Relaxed point defects in CaGa2O4 (P21/c)

Each is one defect in a periodic cell, named by the atoms that it adds and removes. Nearby atoms may have rearranged, and its site needn't be the most stable one. Unless it was free, the lattice is the bulk crystal's, which may come from another functional.

One O vacancy (Ca16Ga32O63, charge +2), loosely relaxed in r2SCAN:
111
Lattice="7.9676 -8.8062 -0.0122 -7.9676 -8.8062 0.0122 -7.0864 0 -10.5387" pbc="T T T"
O -11.073 -9.593 -10.332
O -3.262 -9.621 -10.294
O -13.31 -8.082 -10.171
O -4.988 -14.026 -10.065
O -5.501 -8.13 -10.122
O -4.999 -5.236 -10
O -5.797 -2.234 -9.983
O -5.876 -11.122 -9.906
Ga -12.695 -9.674 -9.418
Ga -4.888 -9.709 -9.355
Ga -9.441 -9.56 -9.409
Ga -1.635 -9.518 -9.377
Ca -7.133 -6.701 -9.383
Ca -7.134 -15.674 -9.247
Ga -9.146 -12.699 -9.174
Ga -9.165 -3.845 -9.156
Ga -5.762 -3.826 -9.085
Ga -5.796 -12.729 -9.037
Ca -11.478 -6.78 -8.971
Ca -3.565 -6.822 -8.808
O -7.497 -13.367 -8.67
O -7.476 -4.418 -8.702
O -9.33 -7.966 -8.465
O -1.457 -7.946 -8.413
O -2.237 -13.862 -8.267
O -9.308 -11.035 -8.323
O -1.422 -11.008 -8.331
O -2.282 -5.004 -8.24
O -12.238 -9.332 -7.674
O -4.327 -9.308 -7.643
O -5.509 -15.475 -7.536
O -5.658 -6.661 -7.537
O -5.199 -12.446 -7.279
O -5.16 -3.605 -7.325
O 0.83 -9.119 -7.155
O -7.163 -9.223 -7.027
Ca -3.202 -11.105 -6.674
Ga 2.449 -8.351 -6.734
Ga -8.755 -8.33 -6.716
Ga -5.601 -8.327 -6.7
Ga -0.782 -8.306 -6.704
Ca -3.142 -2.295 -6.705
Ca -7.479 -11.443 -6.573
Ca 0.46 -11.366 -6.621
Ga -1.779 -14.223 -6.513
Ga -1.793 -5.413 -6.496
Ga -5.115 -5.253 -6.455
Ga -5.106 -14.084 -6.385
O -3.469 -5.976 -5.978
O -8.572 -6.691 -5.902
O -0.626 -6.687 -5.855
O -3.433 -14.637 -5.829
O -1.306 -12.585 -5.759
O -1.659 -9.606 -5.722
O -9.702 -9.52 -5.651
O -1.308 -3.799 -5.695
O -5.364 -8.169 -4.897
O 2.687 -8.229 -4.93
O -5.878 -5.07 -4.778
O -5.953 -13.928 -4.727
O -3.767 -11.72 -4.483
O 1.377 -11.035 -4.487
O -3.72 -2.82 -4.534
O -6.604 -11.054 -4.406
Ga -2.104 -12.454 -4.097
Ga -2.101 -3.569 -4.036
Ga -5.344 -3.485 -3.962
Ga -5.4 -12.356 -3.917
Ga -1.506 -9.447 -3.914
Ga 1.723 -9.343 -3.861
Ca -4.003 -6.642 -3.87
Ca -3.979 -15.49 -3.833
Ga -9.501 -9.371 -3.841
Ga -6.253 -9.342 -3.831
Ca -7.646 -6.296 -3.801
Ca 0.203 -6.344 -3.649
O 0.068 -8.636 -3.367
O -7.898 -8.609 -3.308
O -2.024 -14.049 -3.164
O -2.131 -5.215 -3.182
O -1.53 -11.073 -2.999
O -2.725 -8.431 -2.945
O 5.192 -8.4 -2.856
O -1.464 -2.219 -2.935
O 2.087 -6.655 -2.27
O -5.845 -6.585 -2.282
O -4.797 -3.874 -2.214
O -5.068 -12.625 -2.096
O 2.41 -9.63 -2.143
O -5.497 -9.515 -2.127
O 0.38 -13.02 -1.901
Ca -3.55 -10.858 -1.701
Ca 4.441 -10.813 -1.665
Ga -1.307 -13.644 -1.473
Ca 0.274 -10.717 -1.48
Ca 0.239 -1.497 -1.377
Ga 1.98 -13.783 -1.347
Ga -1.955 -7.951 -1.33
Ga -2.38 -5.305 -1.339
Ga -5.193 -7.93 -1.186
Ga 5.741 -7.733 -1.212
Ga 2.601 -8.096 -1.134
Ga 2.788 -5.346 -1.14
O -0.908 -6.446 -1.045
O -0.971 -15.303 -0.773
O -3.526 -6.883 -0.803
O 4.088 -6.888 -0.672
O -2.332 -12.514 -0.447
O -1.338 -9.403 -0.418
O 6.437 -9.268 -0.386
O -2.437 -3.754 -0.414

One Ca vacancy (Ca15Ga32O64, charge -2), relaxed in r2SCAN:
111
Lattice="7.9676 -8.8062 -0.0122 -7.9676 -8.8062 0.0122 -7.0864 0 -10.5387" pbc="T T T"
O -4.821 -13.826 -10.12
O -13.323 -8.177 -10.09
O -5.429 -8.2 -10.079
O -4.934 -5.158 -10.102
O -11.235 -10.268 -10.033
O -3.263 -10.286 -10.005
O -6.089 -11.102 -9.811
O -6.078 -2.281 -9.828
Ga -1.624 -9.651 -9.395
Ga -9.628 -9.616 -9.4
Ga -12.87 -9.76 -9.314
Ga -4.891 -9.821 -9.307
Ca -7.213 -6.981 -9.18
Ga -9.103 -3.915 -9.165
Ga -9.046 -12.666 -9.118
Ca -11.602 -6.716 -9.058
Ga -5.844 -3.934 -9.076
Ga -5.821 -12.777 -9.019
Ca -3.523 -6.732 -8.99
O -7.488 -4.706 -8.724
O -9.496 -8.005 -8.474
O -1.744 -8.134 -8.377
O -7.474 -13.182 -8.348
O -1.14 -11.075 -8.305
O -9.206 -10.994 -8.259
O -2.307 -4.929 -8.257
O -2.279 -13.811 -8.23
O -12.386 -9.418 -7.558
O -4.448 -9.432 -7.555
O -5.309 -15.421 -7.476
O -5.496 -6.658 -7.537
O -5.043 -12.417 -7.334
O -5.21 -3.646 -7.337
O -7.192 -9.039 -7.154
O 0.812 -9.103 -7
Ca -3.087 -11.104 -6.815
Ga -0.819 -8.297 -6.795
Ca -3.143 -2.344 -6.829
Ca -7.394 -11.384 -6.717
Ga -8.848 -8.325 -6.74
Ga -5.573 -8.305 -6.654
Ga 2.402 -8.246 -6.706
Ca 0.558 -11.315 -6.621
Ga -1.743 -14.163 -6.496
Ga -1.75 -5.364 -6.543
Ga -4.976 -14.013 -6.388
Ga -5.067 -5.254 -6.407
O -8.568 -6.687 -5.948
O -0.635 -6.68 -5.949
O -3.403 -5.79 -5.812
O -1.205 -3.765 -5.754
O -3.339 -14.455 -5.65
O -1.182 -12.549 -5.749
O -1.689 -9.554 -5.72
O -9.766 -9.527 -5.706
O -5.363 -8.072 -4.85
O 2.606 -8.043 -4.859
O -5.907 -13.817 -4.783
O -5.961 -5.046 -4.794
O -3.724 -2.951 -4.707
O -3.708 -11.611 -4.649
O -6.537 -10.959 -4.555
O 1.437 -10.954 -4.493
Ga -2.088 -12.352 -4.141
Ga -2.085 -3.595 -4.138
Ga -5.326 -12.226 -4.025
Ga -5.353 -3.465 -4.012
Ga -9.549 -9.357 -3.899
Ga -1.514 -9.337 -3.925
Ca 0.331 -6.293 -3.904
Ga -6.25 -9.303 -3.826
Ga 1.738 -9.274 -3.821
Ca -3.971 -15.29 -3.667
Ca -3.976 -6.49 -3.713
Ca -7.732 -6.308 -3.738
O -7.921 -8.625 -3.409
O 0.079 -8.566 -3.376
O -1.981 -13.924 -3.196
O -1.915 -5.196 -3.203
O -1.56 -10.97 -3.008
O -2.695 -8.263 -3.002
O 5.213 -8.31 -2.975
O -1.597 -2.199 -3.021
O -4.794 -12.663 -2.292
O -5.898 -6.566 -2.278
O 2.042 -6.572 -2.25
O -4.764 -3.885 -2.311
O -5.561 -9.594 -2.113
O 2.409 -9.577 -2.087
O 0.424 -12.944 -1.916
O 0.397 -4.131 -1.857
Ca -3.514 -10.888 -1.584
Ca 4.435 -10.886 -1.57
Ga -1.234 -13.688 -1.491
Ga -1.255 -4.882 -1.477
Ga 2.006 -13.736 -1.373
Ca 0.148 -10.677 -1.387
Ga 1.996 -4.922 -1.371
Ca 0.132 -1.826 -1.394
Ga -2.159 -7.838 -1.28
Ga 5.832 -7.844 -1.256
O -0.833 -15.416 -1.16
Ga -5.443 -7.979 -1.17
Ga 2.554 -7.976 -1.15
O -0.946 -6.555 -0.782
O -3.785 -7.307 -0.634
O 4.191 -7.308 -0.582
O 6.3 -9.479 -0.5
O -1.605 -9.417 -0.459
O -2.071 -12.473 -0.403
O -2.179 -3.695 -0.439

One Ca vacancy (Ca15Ga32O64, charge -1, atomic moments summing to 0.9 μB), relaxed in r2SCAN:
111
Lattice="7.9676 -8.8062 -0.0122 -7.9676 -8.8062 0.0122 -7.0864 0 -10.5387" pbc="T T T"
O -4.827 -13.823 -10.118
O -13.275 -8.158 -10.06
O -5.417 -8.18 -10.073
O -4.941 -5.155 -10.096
O -3.259 -10.283 -9.999
O -11.24 -10.227 -10.032
O -6.088 -11.069 -9.827
O -6.078 -2.275 -9.822
Ga -9.613 -9.612 -9.402
Ga -1.62 -9.645 -9.396
Ga -12.876 -9.768 -9.288
Ga -4.883 -9.798 -9.304
Ca -7.2 -6.97 -9.185
Ga -9.094 -3.901 -9.165
Ga -9.061 -12.694 -9.121
Ca -11.549 -6.695 -9.09
Ga -5.846 -3.932 -9.068
Ga -5.819 -12.735 -9.049
Ca -3.529 -6.737 -8.986
O -7.491 -4.7 -8.707
O -9.484 -8.003 -8.477
O -7.463 -13.182 -8.37
O -1.732 -8.128 -8.378
O -1.13 -11.065 -8.303
O -9.21 -11.012 -8.281
O -2.285 -13.789 -8.231
O -2.307 -4.942 -8.237
O -4.433 -9.411 -7.553
O -12.359 -9.423 -7.547
O -5.503 -6.652 -7.531
O -5.242 -15.43 -7.438
O -5.06 -12.389 -7.351
O -5.206 -3.639 -7.334
O -7.183 -9.044 -7.154
O 0.834 -9.093 -7.032
Ca -3.077 -11.089 -6.836
Ga -0.805 -8.3 -6.802
Ca -3.132 -2.373 -6.825
Ca -7.416 -11.366 -6.698
Ga -8.84 -8.338 -6.744
Ga 2.429 -8.283 -6.678
Ca 0.557 -11.316 -6.617
Ga -5.57 -8.298 -6.647
Ga -1.726 -14.171 -6.519
Ga -1.757 -5.38 -6.521
Ga -5.022 -13.949 -6.385
Ga -5.07 -5.251 -6.405
O -8.589 -6.701 -5.943
O -0.622 -6.689 -5.942
O -1.19 -12.568 -5.755
O -3.412 -5.794 -5.799
O -3.371 -14.508 -5.713
O -9.737 -9.559 -5.713
O -1.653 -9.574 -5.724
O -1.208 -3.774 -5.748
O -5.923 -13.814 -4.779
O -5.376 -8.062 -4.841
O 2.617 -8.047 -4.85
O -5.974 -5.035 -4.798
O -3.714 -11.711 -4.704
O -3.727 -2.942 -4.701
O -6.533 -10.951 -4.544
O 1.426 -10.946 -4.486
Ga -2.071 -12.352 -4.14
Ga -2.091 -3.596 -4.133
Ga -5.343 -12.225 -4.001
Ga -5.357 -3.459 -4.018
Ga -9.549 -9.369 -3.904
Ga -1.511 -9.331 -3.93
Ca 0.305 -6.285 -3.876
Ga -6.261 -9.292 -3.816
Ga 1.739 -9.272 -3.807
Ca -7.721 -6.319 -3.758
Ca -3.983 -6.483 -3.704
Ca -3.987 -15.296 -3.647
O -7.932 -8.625 -3.398
O 0.078 -8.571 -3.355
O -1.98 -13.949 -3.225
O -1.924 -5.199 -3.199
O -1.584 -10.97 -3.013
O -2.701 -8.27 -3.009
O 5.212 -8.307 -2.991
O -1.602 -2.203 -3.016
O -4.792 -12.661 -2.283
O -5.911 -6.563 -2.268
O 2.041 -6.569 -2.253
O -4.785 -3.88 -2.311
O -5.571 -9.588 -2.098
O 2.411 -9.571 -2.078
O 0.4 -12.935 -1.895
O 0.397 -4.142 -1.871
Ca -3.515 -10.884 -1.569
Ca 4.427 -10.9 -1.565
Ga -1.253 -13.69 -1.5
Ga -1.258 -4.883 -1.477
Ga 1.991 -13.73 -1.374
Ca 0.162 -10.654 -1.41
Ga 1.994 -4.923 -1.364
Ca 0.124 -1.842 -1.401
Ga 5.82 -7.864 -1.266
Ga -2.149 -7.844 -1.293
O -0.844 -15.424 -1.172
Ga -5.433 -7.972 -1.173
Ga 2.555 -7.967 -1.148
O -0.944 -6.558 -0.787
O -3.776 -7.306 -0.647
O 4.194 -7.294 -0.593
O 6.306 -9.48 -0.5
O -1.61 -9.429 -0.47
O -2.125 -12.512 -0.405
O -2.172 -3.691 -0.437

One Ga vacancy (Ca16Ga31O64, charge -3), loosely relaxed in r2SCAN:
111
Lattice="7.9676 -8.8062 -0.0122 -7.9676 -8.8062 0.0122 -7.0864 0 -10.5387" pbc="T T T"
O -3.232 -10.123 -10.178
O -4.933 -13.993 -10.116
O -4.971 -5.121 -10.13
O -13.35 -8.186 -9.997
O -11.205 -10.295 -9.906
O -5.349 -8.057 -9.927
O -6.006 -11.078 -9.838
O -6.094 -2.217 -9.74
Ga -1.612 -9.682 -9.457
Ca -3.494 -6.725 -9.503
Ga -4.854 -9.685 -9.399
Ga -9.552 -9.655 -9.34
Ca -7.157 -15.776 -9.169
Ga -12.828 -9.782 -9.211
Ca -7.039 -6.892 -9.227
Ga -9.071 -12.697 -9.137
Ga -5.792 -12.731 -9.087
Ga -9.14 -3.954 -9.146
Ga -5.807 -3.907 -9.083
Ca -11.514 -6.768 -8.958
O -7.452 -13.478 -8.684
O -1.554 -8.042 -8.57
O -7.483 -4.592 -8.627
O -9.441 -8.054 -8.406
O -1.262 -11.082 -8.315
O -2.293 -5.023 -8.308
O -2.312 -13.825 -8.167
O -9.093 -11.064 -8.227
O -4.374 -9.475 -7.571
O -5.467 -15.469 -7.488
O -12.337 -9.351 -7.481
O -5.46 -6.603 -7.452
O -5.105 -12.471 -7.374
O -5.126 -3.609 -7.371
O 0.776 -8.991 -7.305
O -7.107 -9.075 -7.005
Ca 0.537 -11.408 -6.803
Ca -3.136 -11.173 -6.803
Ga -0.901 -8.334 -6.835
Ga -8.752 -8.321 -6.681
Ga -5.453 -8.291 -6.665
Ca -3.134 -2.319 -6.715
Ca -7.35 -11.402 -6.56
Ga 2.362 -8.317 -6.603
Ga -1.835 -5.366 -6.55
Ga -1.848 -14.201 -6.403
Ga -5.07 -14.051 -6.371
Ga -5.091 -5.178 -6.345
O -0.662 -6.688 -6.071
O -8.604 -6.669 -5.898
O -1.251 -3.757 -5.786
O -1.25 -12.57 -5.732
O -9.69 -9.543 -5.67
O -1.76 -9.527 -5.737
O -3.421 -5.601 -5.666
O -3.474 -14.599 -5.626
O -6.184 -13.595 -4.974
O 1.532 -10.82 -4.976
O -5.271 -8.029 -4.837
O 2.442 -7.99 -4.803
O -6.011 -4.852 -4.768
O -3.753 -11.736 -4.692
O -6.541 -10.858 -4.463
O -3.685 -2.81 -4.539
Ga -2.127 -12.397 -4.093
Ga -2.075 -3.615 -4.122
Ga -5.391 -12.215 -4.001
Ca 0.384 -6.376 -3.955
Ga -9.482 -9.412 -3.859
Ga -1.603 -9.319 -3.918
Ga -5.413 -3.215 -3.898
Ga 1.648 -9.365 -3.826
Ga -6.227 -9.182 -3.789
Ca -7.7 -6.156 -3.756
Ca -4.002 -6.324 -3.598
Ca -3.973 -15.404 -3.395
O 0.012 -8.629 -3.375
O -7.922 -8.525 -3.393
O -1.945 -14.008 -3.219
O -1.838 -5.203 -3.191
O -1.657 -10.962 -3.025
O -2.736 -8.213 -2.963
O -1.472 -2.253 -2.997
O 5.222 -8.482 -2.866
O 2.232 -10.483 -2.483
O 2.001 -6.468 -2.451
O -4.698 -4.154 -2.363
O -4.869 -12.578 -2.269
O -5.925 -6.651 -2.267
O -5.581 -9.574 -2.052
O 0.303 -13.082 -1.902
Ca 4.381 -10.925 -1.697
O 0.372 -4.069 -1.652
Ca -3.542 -10.893 -1.509
Ga -1.484 -13.924 -1.379
Ga 1.934 -13.788 -1.403
Ca 0.08 -10.817 -1.385
Ga 1.966 -5.009 -1.429
Ga -1.266 -4.855 -1.445
Ca 0.229 -1.835 -1.4
Ga 5.983 -7.824 -1.285
Ga -2.17 -7.848 -1.232
Ga -5.449 -7.983 -1.11
O -0.554 -15.494 -0.898
O 4.833 -6.402 -0.939
O -1.047 -6.517 -0.691
O -3.806 -7.398 -0.509
O -2.061 -12.435 -0.415
O -1.635 -9.451 -0.447
O 6.471 -9.407 -0.443
O -2.282 -3.724 -0.402

One Ga vacancy (Ca16Ga31O64, charge -2, atomic moments summing to 0.8 μB), loosely relaxed in r2SCAN:
111
Lattice="7.9676 -8.8062 -0.0122 -7.9676 -8.8062 0.0122 -7.0864 0 -10.5387" pbc="T T T"
O -3.231 -9.977 -10.254
O -4.951 -13.989 -10.093
O -4.893 -5.057 -10.103
O -13.368 -8.189 -10.003
O -11.229 -10.278 -9.922
O -5.41 -8.016 -9.937
O -5.985 -11.076 -9.837
O -6.119 -2.22 -9.718
Ga -1.61 -9.64 -9.465
Ga -4.853 -9.673 -9.443
Ca -3.477 -6.703 -9.449
Ga -9.581 -9.644 -9.346
Ca -7.17 -15.767 -9.168
Ga -12.848 -9.779 -9.204
Ga -9.142 -3.929 -9.167
Ga -9.086 -12.692 -9.148
Ga -5.806 -12.73 -9.06
Ca -7.177 -6.91 -9.127
Ga -5.81 -3.905 -9.058
Ca -11.537 -6.767 -8.947
O -7.469 -13.461 -8.679
O -1.542 -8.014 -8.553
O -7.493 -4.596 -8.639
O -9.45 -8.04 -8.412
O -1.303 -11.061 -8.338
O -2.289 -5.019 -8.295
O -2.308 -13.815 -8.205
O -9.127 -11.057 -8.24
O -4.375 -9.439 -7.633
O -5.498 -15.463 -7.474
O -12.345 -9.345 -7.475
O -5.441 -6.599 -7.486
O -5.16 -12.469 -7.319
O 0.77 -9.003 -7.278
O -5.135 -3.609 -7.349
O -7.107 -9.031 -7.084
Ca 0.53 -11.389 -6.821
Ca -3.149 -11.149 -6.799
Ga -0.899 -8.324 -6.818
Ga -8.76 -8.314 -6.685
Ga -5.453 -8.278 -6.68
Ca -3.151 -2.321 -6.704
Ca -7.406 -11.324 -6.605
Ga 2.355 -8.311 -6.591
Ga -1.814 -5.366 -6.542
Ga -1.82 -14.194 -6.446
Ga -5.058 -14.066 -6.346
Ga -5.074 -5.187 -6.345
O -0.643 -6.684 -6.038
O -8.556 -6.651 -5.947
O -1.251 -12.56 -5.76
O -1.227 -3.76 -5.774
O -3.434 -14.657 -5.694
O -9.648 -9.57 -5.682
O -1.786 -9.509 -5.733
O -3.406 -5.623 -5.674
O 1.519 -10.868 -4.964
O -5.275 -8.054 -4.855
O -6.025 -13.768 -4.792
O 2.444 -8.01 -4.781
O -5.976 -4.899 -4.751
O -3.739 -11.752 -4.704
O -6.525 -10.892 -4.502
O -3.684 -2.822 -4.52
Ga -2.106 -12.398 -4.111
Ga -2.063 -3.62 -4.116
Ga -5.366 -12.221 -3.996
Ga -9.471 -9.418 -3.866
Ga -1.609 -9.319 -3.914
Ca 0.34 -6.401 -3.921
Ga -5.416 -3.248 -3.885
Ga 1.64 -9.403 -3.838
Ga -6.223 -9.213 -3.802
Ca -7.684 -6.174 -3.771
Ca -4.015 -6.326 -3.602
Ca -3.956 -15.386 -3.468
O 0.016 -8.637 -3.372
O -7.909 -8.537 -3.413
O -1.942 -14.013 -3.234
O -1.834 -5.214 -3.19
O -1.653 -10.969 -3.031
O -2.736 -8.212 -2.956
O -1.465 -2.252 -2.995
O 5.231 -8.461 -2.899
O 2.219 -10.494 -2.475
O -4.825 -12.61 -2.271
O -5.936 -6.665 -2.251
O 2.029 -6.523 -2.308
O -4.698 -4.17 -2.342
O -5.584 -9.597 -2.063
O 0.307 -13.095 -1.916
Ca 4.377 -10.922 -1.723
O 0.397 -4.107 -1.714
Ca -3.534 -10.886 -1.512
Ga -1.465 -13.9 -1.404
Ga 1.932 -13.803 -1.384
Ca 0.069 -10.837 -1.389
Ga 2.007 -4.955 -1.373
Ga -1.259 -4.86 -1.448
Ca 0.208 -1.847 -1.376
Ga 5.954 -7.82 -1.298
Ga -2.175 -7.846 -1.225
Ga -5.445 -8.006 -1.11
O -0.6 -15.479 -0.887
O 4.786 -6.413 -0.942
O -1.046 -6.515 -0.673
O -3.81 -7.405 -0.498
O -2.059 -12.433 -0.428
O -1.634 -9.448 -0.441
O 6.481 -9.381 -0.448
O -2.234 -3.678 -0.426

One interstitial O atom (Ca16Ga32O65, charge -2), loosely relaxed in r2SCAN:
113
Lattice="7.9676 -8.8062 -0.0122 -7.9676 -8.8062 0.0122 -7.0864 0 -10.5387" pbc="T T T"
O -3.083 -9.388 -10.37
O -5.058 -14.125 -10.097
O -11.19 -10.209 -10.063
O -13.371 -8.209 -10.084
O -5.403 -8.22 -10.048
O -5.17 -5.251 -10.046
O -6.046 -2.292 -9.904
O -6.086 -11.011 -9.802
Ga -4.619 -9.928 -9.384
Ga -9.534 -9.684 -9.415
Ga -1.453 -9.511 -9.438
Ga -12.836 -9.826 -9.338
Ca -7.15 -6.858 -9.3
Ca -7.008 -15.534 -9.241
Ga -8.929 -12.704 -9.151
O -3.625 -11.718 -9.18
Ga -9.555 -3.777 -9.166
Ga -6.06 -3.934 -9.089
Ga -5.4 -12.591 -9.036
Ca -11.497 -6.887 -8.999
Ca -3.537 -6.811 -9.041
O -7.75 -4.557 -8.743
O -7.287 -13.311 -8.611
O -9.365 -8.086 -8.474
O -1.322 -7.918 -8.475
O -9.144 -11.063 -8.263
O -1.184 -10.933 -8.321
O -2.192 -5.004 -8.311
O -2.367 -13.958 -8.198
O -12.294 -9.402 -7.614
O -4.241 -9.283 -7.639
O -5.401 -15.51 -7.465
O -5.578 -6.662 -7.541
O -5.291 -3.646 -7.382
O -5.209 -12.472 -7.118
O 0.877 -9.113 -7.047
O -7.114 -9.193 -6.945
Ca -3.179 -11.147 -6.84
Ca -3.106 -2.37 -6.841
Ca -7.34 -11.494 -6.699
Ca 0.463 -11.359 -6.651
Ga -8.757 -8.392 -6.723
Ga -5.502 -8.333 -6.708
Ga -0.765 -8.32 -6.738
Ga 2.497 -8.362 -6.622
Ga -1.794 -14.251 -6.483
Ga -1.771 -5.402 -6.548
Ga -5.104 -5.248 -6.453
Ga -5.027 -14.112 -6.314
O -8.558 -6.726 -5.959
O -0.606 -6.676 -5.93
O -3.437 -5.85 -5.905
O -1.258 -12.607 -5.772
O -1.232 -3.794 -5.766
O -1.675 -9.585 -5.746
O -9.795 -9.523 -5.7
O -3.385 -14.588 -5.612
O -5.288 -8.146 -4.881
O 2.712 -8.152 -4.819
O -5.941 -5.068 -4.802
O -5.939 -13.927 -4.694
O -3.753 -3.01 -4.749
O -3.752 -11.672 -4.577
O 1.421 -10.973 -4.527
O -6.603 -11.042 -4.449
Ga -2.11 -12.403 -4.14
Ga -2.106 -3.587 -4.142
Ga -5.372 -12.312 -3.967
Ga -5.378 -3.476 -4.003
Ga -1.538 -9.382 -3.933
Ga -9.549 -9.331 -3.897
Ga -6.249 -9.333 -3.876
Ga 1.719 -9.303 -3.797
Ca -3.996 -6.514 -3.771
Ca -7.697 -6.292 -3.84
Ca 0.228 -6.289 -3.773
Ca -4.021 -15.291 -3.526
O -7.904 -8.599 -3.459
O 0.053 -8.587 -3.441
O -1.929 -13.984 -3.183
O -1.991 -5.182 -3.2
O -1.563 -11.015 -3.026
O -2.719 -8.286 -3.025
O -1.644 -2.183 -3.028
O 5.254 -8.292 -2.918
O -5.93 -6.599 -2.292
O -4.799 -3.887 -2.286
O -4.843 -12.753 -2.226
O 1.932 -6.683 -2.216
O -5.581 -9.606 -2.126
O 2.389 -9.614 -2.084
O 0.434 -12.962 -1.94
O 0.344 -4.198 -1.884
Ca -3.536 -10.936 -1.609
Ca 4.397 -10.874 -1.563
Ga -1.232 -13.639 -1.487
Ga -1.343 -4.851 -1.454
Ca 0.175 -1.872 -1.489
Ga 1.994 -13.777 -1.359
Ca 0.168 -10.671 -1.348
Ga -2.197 -7.864 -1.297
Ga 1.925 -5.038 -1.336
Ga -5.448 -8.006 -1.189
Ga 5.794 -7.774 -1.208
Ga 2.647 -8.033 -1.078
O -0.909 -15.3 -0.788
O 4.182 -6.922 -0.805
O -1.012 -6.55 -0.846
O -3.817 -7.331 -0.623
O -1.606 -9.435 -0.508
O 6.581 -9.308 -0.48
O -2.268 -3.635 -0.467
O -2.068 -12.411 -0.42

One interstitial O atom (Ca16Ga32O65, charge -1, atomic moments summing to 0.9 μB), loosely relaxed in r2SCAN:
113
Lattice="7.9676 -8.8062 -0.0122 -7.9676 -8.8062 0.0122 -7.0864 0 -10.5387" pbc="T T T"
O -3.152 -9.756 -10.239
O -5.071 -14.096 -10.1
O -11.196 -10.204 -10.059
O -13.388 -8.199 -10.088
O -5.426 -8.204 -10.052
O -5.094 -5.233 -10.062
O -6.043 -2.286 -9.884
O -6.144 -11.011 -9.794
Ga -9.542 -9.671 -9.417
Ga -1.476 -9.572 -9.417
Ga -4.784 -9.856 -9.314
Ga -12.836 -9.807 -9.332
Ca -7.177 -6.872 -9.265
Ca -7.049 -15.568 -9.232
Ga -8.975 -12.695 -9.162
Ga -9.351 -3.839 -9.161
Ga -5.567 -12.623 -9.059
O -3.655 -11.728 -9.115
Ga -5.967 -3.931 -9.082
Ca -11.501 -6.853 -8.999
Ca -3.544 -6.796 -8.994
O -7.643 -4.605 -8.734
O -7.344 -13.336 -8.609
O -9.38 -8.066 -8.486
O -1.371 -7.972 -8.477
O -9.149 -11.056 -8.268
O -1.15 -10.99 -8.305
O -2.207 -5.004 -8.306
O -2.332 -13.913 -8.222
O -12.287 -9.378 -7.612
O -4.285 -9.283 -7.605
O -5.42 -15.489 -7.49
O -5.569 -6.647 -7.535
O -5.245 -3.632 -7.367
O -5.182 -12.458 -7.195
O 0.877 -9.101 -7.075
O -7.122 -9.167 -6.997
Ca -3.142 -11.122 -6.812
Ca -3.107 -2.353 -6.83
Ca -7.36 -11.463 -6.687
Ga -8.77 -8.378 -6.739
Ga -5.529 -8.303 -6.673
Ga -0.766 -8.32 -6.742
Ca 0.5 -11.351 -6.63
Ga 2.491 -8.338 -6.641
Ga -1.778 -14.233 -6.496
Ga -1.764 -5.394 -6.548
Ga -5.083 -5.24 -6.443
Ga -5.028 -14.092 -6.349
O -8.55 -6.715 -5.978
O -0.59 -6.671 -5.955
O -3.423 -5.854 -5.894
O -1.233 -12.606 -5.764
O -1.228 -3.786 -5.772
O -3.385 -14.596 -5.675
O -1.663 -9.58 -5.738
O -9.776 -9.523 -5.707
O -5.326 -8.103 -4.857
O 2.686 -8.125 -4.833
O -5.928 -5.049 -4.801
O -5.937 -13.891 -4.736
O -3.736 -2.973 -4.713
O -3.737 -11.686 -4.612
O -6.578 -11.016 -4.476
O 1.426 -10.967 -4.513
Ga -2.099 -12.402 -4.138
Ga -2.084 -3.581 -4.143
Ga -5.359 -12.291 -3.979
Ga -5.364 -3.466 -3.996
Ga -1.539 -9.367 -3.924
Ga -9.535 -9.331 -3.905
Ga -6.254 -9.319 -3.855
Ca -7.675 -6.29 -3.862
Ga 1.718 -9.293 -3.806
Ca -3.989 -6.499 -3.754
Ca 0.25 -6.276 -3.804
Ca -4.007 -15.301 -3.604
O -7.909 -8.587 -3.437
O 0.056 -8.575 -3.425
O -1.939 -13.993 -3.192
O -1.972 -5.179 -3.206
O -1.567 -11.007 -3.029
O -2.723 -8.28 -3.017
O -1.605 -2.18 -3.036
O 5.248 -8.289 -2.944
O -5.93 -6.6 -2.288
O -4.796 -3.886 -2.275
O -4.821 -12.731 -2.245
O 1.984 -6.637 -2.234
O -5.584 -9.608 -2.116
O 2.383 -9.603 -2.085
O 0.424 -12.97 -1.939
O 0.36 -4.185 -1.888
Ca -3.531 -10.915 -1.603
Ca 4.43 -10.871 -1.621
Ga -1.24 -13.653 -1.495
Ga -1.321 -4.855 -1.466
Ca 0.173 -1.87 -1.466
Ga 1.99 -13.78 -1.37
Ca 0.147 -10.679 -1.384
Ga -2.195 -7.857 -1.29
Ga 1.945 -4.994 -1.344
Ga -5.446 -8.005 -1.185
Ga 5.805 -7.808 -1.235
Ga 2.567 -8.016 -1.112
O -0.943 -15.314 -0.782
O -1.001 -6.548 -0.834
O 4.172 -7.162 -0.657
O -3.818 -7.326 -0.613
O -1.605 -9.432 -0.508
O 6.495 -9.369 -0.492
O -2.241 -3.644 -0.458
O -2.082 -12.422 -0.433
